Relaxed crystal structures

CaSeO3 (P21/c), relaxed in PBE:
{"group": "P2_1/n", "cell": {"a": 7.003, "b": 7.055, "c": 6.669, "beta": 112.22}, "sites": [["Ca", "4e", 0.2516, 0.1736, 0.0983], ["Se", "4e", 0.3252, 0.159, 0.6295], ["O", "4e", 0.2348, 1.007, 0.4132], ["O", "4e", 0.3764, 0.3432, 0.4863], ["O", "4e", 0.1256, 0.2438, 0.6936]]}

Ge(SeO3)2 (P21/c), relaxed in PBE:
{"group": "P2_1/c", "cell": {"a": 4.744, "b": 8.253, "c": 7.051, "beta": 114.42}, "sites": [["Ge", "2a", 0, 0, 0], ["Se", "4e", 0.6413, 0.1526, 0.3015], ["O", "4e", 0.3142, 0.161, 0.0653], ["O", "4e", 0.9238, 0.0724, 0.2378], ["O", "4e", 0.7052, 0.3616, 0.2973]]}

Ge(SeO3)2 (P21/c), relaxed in PBE:
{"group": "P2_1/n", "cell": {"a": 5.136, "b": 6.995, "c": 7.45, "beta": 89.23}, "sites": [["Ge", "2a", 0, 0, 0], ["Se", "4e", 0.4881, 0.1729, 0.2032], ["O", "4e", 0.7004, 0.1619, 0.0173], ["O", "4e", 0.2025, 0.2126, 0.0881], ["O", "4e", 0.5482, 0.4104, 0.2584]]}

Si(SeO3)2 (P21/c), relaxed in PBE:
{"group": "P2_1/n", "cell": {"a": 4.993, "b": 6.824, "c": 7.21, "beta": 89.34}, "sites": [["Si", "2a", 0, 0, 0], ["Se", "4e", 0.4884, 0.1656, 0.2107], ["O", "4e", 0.7115, 0.1558, 0.0216], ["O", "4e", 0.1977, 0.2031, 0.0879], ["O", "4e", 0.544, 0.4099, 0.267]]}

Hf(SeO3)2 (P21/c), relaxed in PBE:
{"group": "P2_1/n", "cell": {"a": 5.521, "b": 7.954, "c": 8.207, "beta": 89.72}, "sites": [["Hf", "2a", 0, 0, 0], ["Se", "4e", 0.4958, 0.1538, 0.2271], ["O", "4e", 0.7089, 0.148, 0.0736], ["O", "4e", 0.2338, 0.168, 0.1171], ["O", "4e", 0.5256, 0.3595, 0.2868]]}

CaSeO3 (P213), relaxed in PBE:
{"group": "P2_13", "cell": {"a": 6.729}, "sites": [["Ca", "4a", 0.076, 0.076, 0.076], ["Se", "4a", 0.3999, 0.3999, 0.3999], ["O", "12b", 0.2848, 0.6086, 0.4989]]}
